Relaxed structures from a DFT study of one Mn atom on free-standing monolayer h-BN with a four-atom hole (one N and its three neighbours) whose 6 rim atoms are replaced by O

They can include metastable forms and reference structures, such as a clean host or a free molecule. Learned potentials proposed many of the starting structures, and made any amorphous part.

A slab (B33MnN29O6, net moment 3 μB), relaxed in r2SCAN+rVV10:
69
Lattice="14.9964 0 0 -7.4982 12.9873 0 0 0 14" pbc="T T F"
Mn 14.971 0.017 5.874
N 7.488 0.007 8.09
B 3.704 0.675 8.108
B 6.233 0.725 8.093
B 8.744 0.725 8.093
B 11.273 0.675 8.108
N 3.674 2.132 8.106
N 11.303 2.132 8.106
N 6.224 2.167 8.097
N 8.753 2.167 8.097
O -1.209 2.261 8.126
O 1.189 2.261 8.126
B -0.01 2.936 8.117
B 2.427 2.886 8.109
B 4.951 2.869 8.098
B 7.488 2.888 8.095
B 10.026 2.869 8.098
B 12.55 2.886 8.108
N -2.501 4.333 8.099
N 2.481 4.333 8.099
N 4.979 4.322 8.097
N 7.488 4.334 8.096
N 9.997 4.322 8.097
N -0.01 4.367 8.103
B -1.262 5.072 8.094
B 1.242 5.072 8.094
B 3.736 5.051 8.094
B 6.236 5.057 8.095
B 8.741 5.057 8.095
B 11.241 5.051 8.094
N -1.261 6.507 8.085
N 1.241 6.507 8.084
N 3.741 6.497 8.09
N 6.244 6.513 8.096
N 8.733 6.513 8.096
N 11.236 6.497 8.09
B -2.511 7.219 8.085
B -0.01 7.224 8.081
B 2.491 7.219 8.084
B 4.991 7.225 8.093
B 9.986 7.225 8.093
B 7.488 7.264 8.098
N -5.006 8.671 8.098
N -2.503 8.658 8.084
N -0.01 8.663 8.078
N 2.483 8.658 8.084
N 4.986 8.671 8.098
N 7.488 8.738 8.106
B -3.746 9.374 8.093
B -1.256 9.383 8.08
B 1.237 9.383 8.08
B 3.727 9.374 8.093
B 6.211 9.441 8.108
B 8.765 9.441 8.108
O -6.154 10.825 8.125
N -3.73 10.811 8.102
N -1.252 10.825 8.084
N 1.232 10.825 8.084
N 3.71 10.811 8.102
O 6.134 10.825 8.125
B -4.97 11.527 8.117
B -2.494 11.543 8.093
B 2.475 11.543 8.093
B 4.95 11.526 8.117
B -0.01 11.551 8.084
O -4.954 12.903 8.125
O 4.935 12.902 8.125
N -2.515 12.985 8.098
N 2.495 12.985 8.098

A slab (B33MnN29O6, net moment 3 μB), relaxed in r2SCAN+rVV10:
69
Lattice="14.9964 0 0 -7.4982 12.9873 0 0 0 14" pbc="T T F"
N 7.488 0.007 5.936
B 3.704 0.675 5.9
B 6.233 0.726 5.925
B 8.743 0.726 5.928
B 11.272 0.675 5.908
N 3.674 2.132 5.901
N 11.302 2.132 5.908
N 6.223 2.167 5.916
N 8.753 2.167 5.919
O -1.209 2.262 5.884
O 1.189 2.262 5.881
B -0.01 2.937 5.896
B 2.427 2.887 5.902
B 4.951 2.869 5.912
B 7.488 2.889 5.918
B 10.026 2.869 5.917
B 12.549 2.887 5.907
N -2.501 4.333 5.923
N 2.481 4.333 5.919
N 4.979 4.322 5.915
N 7.488 4.334 5.915
N 9.997 4.322 5.919
N -0.01 4.368 5.921
B -1.262 5.072 5.934
B 1.242 5.072 5.932
B 3.735 5.052 5.923
B 6.236 5.057 5.916
B 8.74 5.057 5.918
B 11.241 5.052 5.928
N 3.741 6.498 5.932
N 6.244 6.513 5.915
N 8.732 6.513 5.916
N 11.235 6.498 5.935
B -2.511 7.219 5.949
B 2.491 7.22 5.947
B 4.99 7.226 5.924
B 9.986 7.226 5.925
B 7.488 7.264 5.913
N -5.006 8.671 5.919
N 4.986 8.671 5.92
N 7.488 8.739 5.903
B -3.746 9.375 5.931
B 3.726 9.375 5.934
B 6.211 9.441 5.904
B 8.765 9.441 5.901
O -6.154 10.826 5.876
N -3.73 10.811 5.918
N 3.71 10.811 5.923
O 6.134 10.826 5.884
B -4.97 11.527 5.89
B -2.494 11.543 5.931
B 2.474 11.543 5.936
B 4.949 11.527 5.898
B -0.01 11.551 5.949
O -4.954 12.903 5.875
O 4.934 12.903 5.887
N -2.515 12.986 5.919
N 2.495 12.986 5.925
N -1.261 6.507 5.952
N 1.241 6.507 5.95
B -0.01 7.224 5.958
N -2.503 8.658 5.951
N -0.01 8.663 5.965
N 2.483 8.658 5.951
B -1.256 9.383 5.959
B 1.236 9.383 5.959
N -1.252 10.825 5.951
N 1.232 10.825 5.953
Mn 7.487 12.983 8.125

A slab (B33N29O6), relaxed in r2SCAN+rVV10:
68
Lattice="14.9964 0 0 -7.4982 12.9873 0 0 0 14" pbc="T T F"
B 3.7 0.664 7.024
B 6.23 0.716 7.011
B 8.74 0.716 7.011
B 11.271 0.664 7.024
N 3.671 2.123 7.027
N 11.299 2.123 7.027
N 6.22 2.158 7.021
N 8.75 2.158 7.021
O -1.214 2.253 7.033
O 1.188 2.253 7.033
B -0.013 2.921 7.023
B 2.422 2.877 7.024
B 4.947 2.859 7.024
B 7.485 2.879 7.023
B 10.023 2.859 7.023
B 12.548 2.876 7.024
N 2.478 4.324 7.01
N 4.976 4.313 7.021
N 7.485 4.325 7.026
N 9.994 4.313 7.021
N 12.492 4.324 7.01
N -0.013 4.356 7.002
B 3.732 5.042 7.011
B 6.233 5.048 7.023
B 8.737 5.048 7.023
B 11.238 5.042 7.01
B -1.265 5.061 6.996
B 1.238 5.061 6.996
N -1.264 6.497 6.98
N 1.238 6.497 6.98
N 3.738 6.488 7.001
N 6.241 6.503 7.021
N 8.729 6.503 7.021
N 11.232 6.488 7.001
B -2.514 7.21 6.986
B -0.013 7.214 6.973
B 2.487 7.21 6.986
B 4.987 7.216 7.011
B 9.983 7.216 7.011
B 7.485 7.255 7.024
N -2.506 8.648 6.98
N 2.48 8.648 6.98
N -0.013 8.654 6.967
N 4.982 8.661 7.01
N 7.485 8.728 7.027
N 9.988 8.661 7.01
B -3.75 9.366 6.997
B -1.26 9.373 6.974
B 1.233 9.373 6.974
B 3.724 9.366 6.996
B 6.208 9.433 7.024
B 8.762 9.433 7.024
O -6.157 10.814 7.033
N -3.735 10.802 7.002
N -1.255 10.815 6.98
N 1.229 10.815 6.98
N 3.709 10.802 7.002
O 6.131 10.814 7.033
B -4.978 11.52 7.024
B -2.499 11.534 6.997
B -0.013 11.541 6.986
B 2.472 11.534 6.996
B 4.952 11.52 7.023
O -4.956 12.894 7.033
O 4.93 12.894 7.033
N -2.517 12.976 7.01
N -0.013 12.985 7.001
N 2.491 12.976 7.01
